Relaxed structures from a DFT study of CHCHCHC adsorbed on Al/Rh-terminated RhAl(110)

They can include metastable forms and reference structures, such as a clean host or a free molecule. Learned potentials proposed many of the starting structures, and made any amorphous part.

A slab (Al32C4H3Rh32), relaxed in rev-vdW-DF2 with the first 32 atoms held:
71
Lattice="10.3569 0 0 -3.4523 9.7646 0 0 0 22.5" pbc="T T F"
Rh 0.863 1.221 6
Al 3.452 1.221 6
Rh 6.042 1.221 6
Al 8.631 1.221 6
Al 0 3.662 6
Rh 2.589 3.662 6
Al 5.178 3.662 6
Rh 7.768 3.662 6
Rh -0.863 6.103 6
Al 1.726 6.103 6
Rh 4.315 6.103 6
Al 6.905 6.103 6
Al -1.726 8.544 6
Rh 0.863 8.544 6
Al 3.452 8.544 6
Rh 6.042 8.544 6
Al 0 0 8.114
Rh 2.589 0 8.114
Al 5.178 0 8.114
Rh 7.768 0 8.114
Rh -0.863 2.441 8.114
Al 1.726 2.441 8.114
Rh 4.315 2.441 8.114
Al 6.905 2.441 8.114
Al -1.726 4.882 8.114
Rh 0.863 4.882 8.114
Al 3.452 4.882 8.114
Rh 6.042 4.882 8.114
Rh -2.589 7.324 8.114
Al 0 7.324 8.114
Rh 2.589 7.324 8.114
Al 5.179 7.324 8.114
Rh 0.892 1.21 10.216
Rh 6.048 1.224 10.195
Al 8.643 1.225 10.248
Rh 2.575 3.67 10.199
Al 5.188 3.67 10.234
Rh 7.776 3.656 10.186
Rh -0.87 6.081 10.186
Rh 4.278 6.127 10.214
Al 6.885 6.096 10.229
Rh 0.881 8.543 10.167
Rh 6.038 8.55 10.182
Al 3.465 1.215 10.255
Al 0.006 3.656 10.253
Al 1.707 6.106 10.252
Al -1.727 8.549 10.252
Al 3.452 8.562 10.254
Rh 4.316 2.486 12.236
Rh 6.031 4.898 12.242
Rh 7.699 7.308 12.23
Rh 7.798 0.002 12.251
Rh -0.838 2.454 12.256
Rh 0.883 4.919 12.337
Al -0.165 7.252 12.309
Rh 2.475 7.328 12.335
Rh -0.817 9.753 12.289
Al 0.032 0.003 12.437
Al 1.739 2.434 12.445
Al 6.928 2.478 12.438
Al 3.492 4.9 12.408
Al 5.262 0.139 12.473
Al 8.598 4.862 12.463
Al 5.126 7.314 12.459
C 0.942 8.483 13.519
C 2.219 6.005 13.966
H 2.893 5.259 14.454
C 0.667 7.764 14.699
C 1.334 6.547 14.933
H -0.077 8.129 15.417
H 1.208 6.041 15.896

A slab (Al32C4H3Rh32), relaxed in rev-vdW-DF2 with the first 32 atoms held:
71
Lattice="10.3569 0 0 -3.4523 9.7646 0 0 0 22.5" pbc="T T F"
Rh 0.863 1.221 6
Al 3.452 1.221 6
Rh 6.042 1.221 6
Al 8.631 1.221 6
Al 0 3.662 6
Rh 2.589 3.662 6
Al 5.178 3.662 6
Rh 7.768 3.662 6
Rh -0.863 6.103 6
Al 1.726 6.103 6
Rh 4.315 6.103 6
Al 6.905 6.103 6
Al -1.726 8.544 6
Rh 0.863 8.544 6
Al 3.452 8.544 6
Rh 6.042 8.544 6
Al 0 0 8.114
Rh 2.589 0 8.114
Al 5.178 0 8.114
Rh 7.768 0 8.114
Rh -0.863 2.441 8.114
Al 1.726 2.441 8.114
Rh 4.315 2.441 8.114
Al 6.905 2.441 8.114
Al -1.726 4.882 8.114
Rh 0.863 4.882 8.114
Al 3.452 4.882 8.114
Rh 6.042 4.882 8.114
Rh -2.589 7.324 8.114
Al 0 7.324 8.114
Rh 2.589 7.324 8.114
Al 5.179 7.324 8.114
Rh 0.851 1.234 10.168
Al 3.444 1.23 10.238
Al 8.629 1.23 10.236
Rh 2.575 3.673 10.179
Al 5.179 3.656 10.228
Rh 7.77 3.651 10.183
Rh -0.85 6.094 10.175
Al 1.725 6.102 10.24
Rh 4.308 6.107 10.2
Al 6.908 6.093 10.235
Al -1.722 8.54 10.216
Rh 0.88 8.547 10.221
Rh 6.032 8.554 10.209
Rh 6.07 1.179 10.259
Al -0.002 3.662 10.255
Al 3.456 8.539 10.256
Rh 2.52 0.007 12.225
Rh 4.285 2.49 12.232
Rh 6.057 4.859 12.237
Rh -2.538 7.291 12.222
Rh 9.476 2.418 12.255
Rh 0.871 4.899 12.257
Rh 2.695 7.283 12.309
Al 6.878 2.427 12.449
Al 1.714 2.452 12.432
Al -1.717 4.858 12.425
Al 0.014 7.343 12.39
Rh 4.361 9.701 12.418
Al -3.443 9.761 12.363
Al 4.978 0.131 12.523
Al 3.479 4.875 12.458
Al 5.288 7.25 12.491
C 2.804 8.954 13.601
C 5.429 8.877 14.086
H 6.453 9.034 14.47
C 3.213 8.152 14.669
C 4.608 8.172 14.963
H 2.495 7.681 15.347
H 5.008 7.686 15.859

A slab (Al32C4H3Rh32), relaxed in rev-vdW-DF2 with the first 32 atoms held:
71
Lattice="10.3569 0 0 -3.4523 9.7646 0 0 0 22.5" pbc="T T F"
Rh 0.863 1.221 6
Al 3.452 1.221 6
Rh 6.042 1.221 6
Al 8.631 1.221 6
Al 0 3.662 6
Rh 2.589 3.662 6
Al 5.178 3.662 6
Rh 7.768 3.662 6
Rh -0.863 6.103 6
Al 1.726 6.103 6
Rh 4.315 6.103 6
Al 6.905 6.103 6
Al -1.726 8.544 6
Rh 0.863 8.544 6
Al 3.452 8.544 6
Rh 6.042 8.544 6
Al 0 0 8.114
Rh 2.589 0 8.114
Al 5.178 0 8.114
Rh 7.768 0 8.114
Rh -0.863 2.441 8.114
Al 1.726 2.441 8.114
Rh 4.315 2.441 8.114
Al 6.905 2.441 8.114
Al -1.726 4.882 8.114
Rh 0.863 4.882 8.114
Al 3.452 4.882 8.114
Rh 6.042 4.882 8.114
Rh -2.589 7.324 8.114
Al 0 7.324 8.114
Rh 2.589 7.324 8.114
Al 5.179 7.324 8.114
Rh 0.868 1.22 10.184
Al 3.454 1.234 10.241
Rh 6.04 1.222 10.185
Al 8.631 1.202 10.236
Rh 7.766 3.647 10.183
Rh 2.557 3.685 10.216
Al 5.167 3.656 10.241
Rh -0.89 6.122 10.171
Rh 4.318 6.099 10.184
Al 3.471 8.55 10.236
Rh 6.093 8.508 10.229
Rh 0.876 8.55 10.183
Al -0.007 3.668 10.258
Al 1.718 6.107 10.258
Al 6.909 6.082 10.264
Al -1.705 8.547 10.264
Rh 2.599 0.042 12.25
Rh 9.498 2.385 12.241
Rh 2.644 7.338 12.241
Rh 4.345 9.744 12.243
Rh 4.302 2.451 12.251
Rh 0.804 4.924 12.295
Rh 6.005 4.859 12.25
Al 8.546 4.718 12.387
Rh -2.481 7.247 12.405
Al 5.213 7.315 12.43
Al 0.127 7.459 12.386
Al -3.432 9.736 12.43
Al 5.216 0.036 12.458
Al 6.883 2.394 12.458
Al 1.717 2.479 12.451
Al 3.414 4.878 12.451
C -0.821 6.074 13.506
C 7.386 7.599 14.356
H 6.55 8.193 14.756
C -1.046 6.236 14.878
C -2.14 7.013 15.301
H -0.377 5.766 15.609
H -2.332 7.152 16.371

A slab (Al32C4H3Rh32), relaxed in rev-vdW-DF2 with the first 32 atoms held:
71
Lattice="10.3569 0 0 -3.4523 9.7646 0 0 0 22.5" pbc="T T F"
Rh 0.863 1.221 6
Al 3.452 1.221 6
Rh 6.042 1.221 6
Al 8.631 1.221 6
Al 0 3.662 6
Rh 2.589 3.662 6
Al 5.178 3.662 6
Rh 7.768 3.662 6
Rh -0.863 6.103 6
Al 1.726 6.103 6
Rh 4.315 6.103 6
Al 6.905 6.103 6
Al -1.726 8.544 6
Rh 0.863 8.544 6
Al 3.452 8.544 6
Rh 6.042 8.544 6
Al 0 0 8.114
Rh 2.589 0 8.114
Al 5.178 0 8.114
Rh 7.768 0 8.114
Rh -0.863 2.441 8.114
Al 1.726 2.441 8.114
Rh 4.315 2.441 8.114
Al 6.905 2.441 8.114
Al -1.726 4.882 8.114
Rh 0.863 4.882 8.114
Al 3.452 4.882 8.114
Rh 6.042 4.882 8.114
Rh -2.589 7.324 8.114
Al 0 7.324 8.114
Rh 2.589 7.324 8.114
Al 5.179 7.324 8.114
Rh 0.881 1.212 10.184
Al 3.452 1.215 10.238
Rh 6.022 1.223 10.199
Al 8.64 1.211 10.239
Al 0.008 3.655 10.232
Rh 2.613 3.656 10.201
Al 5.188 3.66 10.224
Rh 7.753 3.67 10.208
Rh -0.875 6.109 10.187
Al 1.717 6.111 10.231
Rh 4.333 6.082 10.231
Al 6.908 6.109 10.219
Al 3.453 8.547 10.235
Rh 6.053 8.518 10.207
Rh 0.852 8.553 10.184
Al -1.719 8.548 10.267
Rh -0.81 2.417 12.243
Rh 0.845 4.878 12.229
Rh 2.569 7.353 12.231
Rh 4.343 9.744 12.24
Rh 2.628 0.044 12.27
Rh 4.441 2.528 12.326
Rh 7.783 7.262 12.258
Rh 6.153 4.857 12.398
Al 0.009 7.326 12.413
Al -3.433 9.757 12.397
Al 5.215 0.034 12.471
Al 7.023 2.378 12.454
Al 1.771 2.475 12.451
Al -1.659 4.807 12.452
Al 3.324 4.961 12.451
Al 5.091 7.318 12.524
C 4.771 3.944 13.675
C 6.209 6.166 14.086
H 6.996 6.878 14.416
C 4.562 4.59 14.882
C 5.389 5.722 15.121
H 3.843 4.222 15.622
H 5.406 6.199 16.109

A slab (Al32C4H3Rh32), relaxed in rev-vdW-DF2 with the first 32 atoms held:
71
Lattice="10.3569 0 0 -3.4523 9.7646 0 0 0 22.5" pbc="T T F"
Rh 0.863 1.221 6
Al 3.452 1.221 6
Rh 6.042 1.221 6
Al 8.631 1.221 6
Al 0 3.662 6
Rh 2.589 3.662 6
Al 5.178 3.662 6
Rh 7.768 3.662 6
Rh -0.863 6.103 6
Al 1.726 6.103 6
Rh 4.315 6.103 6
Al 6.905 6.103 6
Al -1.726 8.544 6
Rh 0.863 8.544 6
Al 3.452 8.544 6
Rh 6.042 8.544 6
Al 0 0 8.114
Rh 2.589 0 8.114
Al 5.178 0 8.114
Rh 7.768 0 8.114
Rh -0.863 2.441 8.114
Al 1.726 2.441 8.114
Rh 4.315 2.441 8.114
Al 6.905 2.441 8.114
Al -1.726 4.882 8.114
Rh 0.863 4.882 8.114
Al 3.452 4.882 8.114
Rh 6.042 4.882 8.114
Rh -2.589 7.324 8.114
Al 0 7.324 8.114
Rh 2.589 7.324 8.114
Al 5.179 7.324 8.114
Rh 0.876 1.217 10.186
Rh 6.027 1.219 10.196
Al 8.643 1.222 10.243
Al -0.007 3.658 10.224
Rh 2.595 3.659 10.197
Al 5.186 3.654 10.23
Rh 7.768 3.675 10.188
Rh -0.879 6.119 10.181
Rh 4.306 6.097 10.205
Al 6.901 6.112 10.243
Rh 0.882 8.533 10.208
Al 3.462 8.542 10.246
Rh 6.041 8.532 10.197
Al 3.456 1.226 10.261
Al 1.703 6.116 10.254
Al -1.723 8.551 10.253
Rh 7.789 0.001 12.231
Rh -0.827 2.444 12.248
Rh 0.778 4.865 12.229
Rh 2.609 0.028 12.262
Rh 6.039 4.794 12.287
Al 3.249 4.948 12.336
Rh 7.757 7.316 12.261
Rh 2.597 7.412 12.334
Al 0.011 0.007 12.422
Al 5.168 0.065 12.447
Al 7.005 2.395 12.425
Rh 4.43 2.533 12.357
Al 0.002 7.325 12.427
Al 1.757 2.45 12.456
Al 8.592 4.868 12.483
Al 5.195 7.246 12.526
C 4.666 4.178 13.647
C 3.637 7.254 14.205
C 3.928 4.775 14.635
H 3.638 8.211 14.74
C 3.919 6.193 15.021
H 3.286 4.132 15.258
H 4.051 6.38 16.096
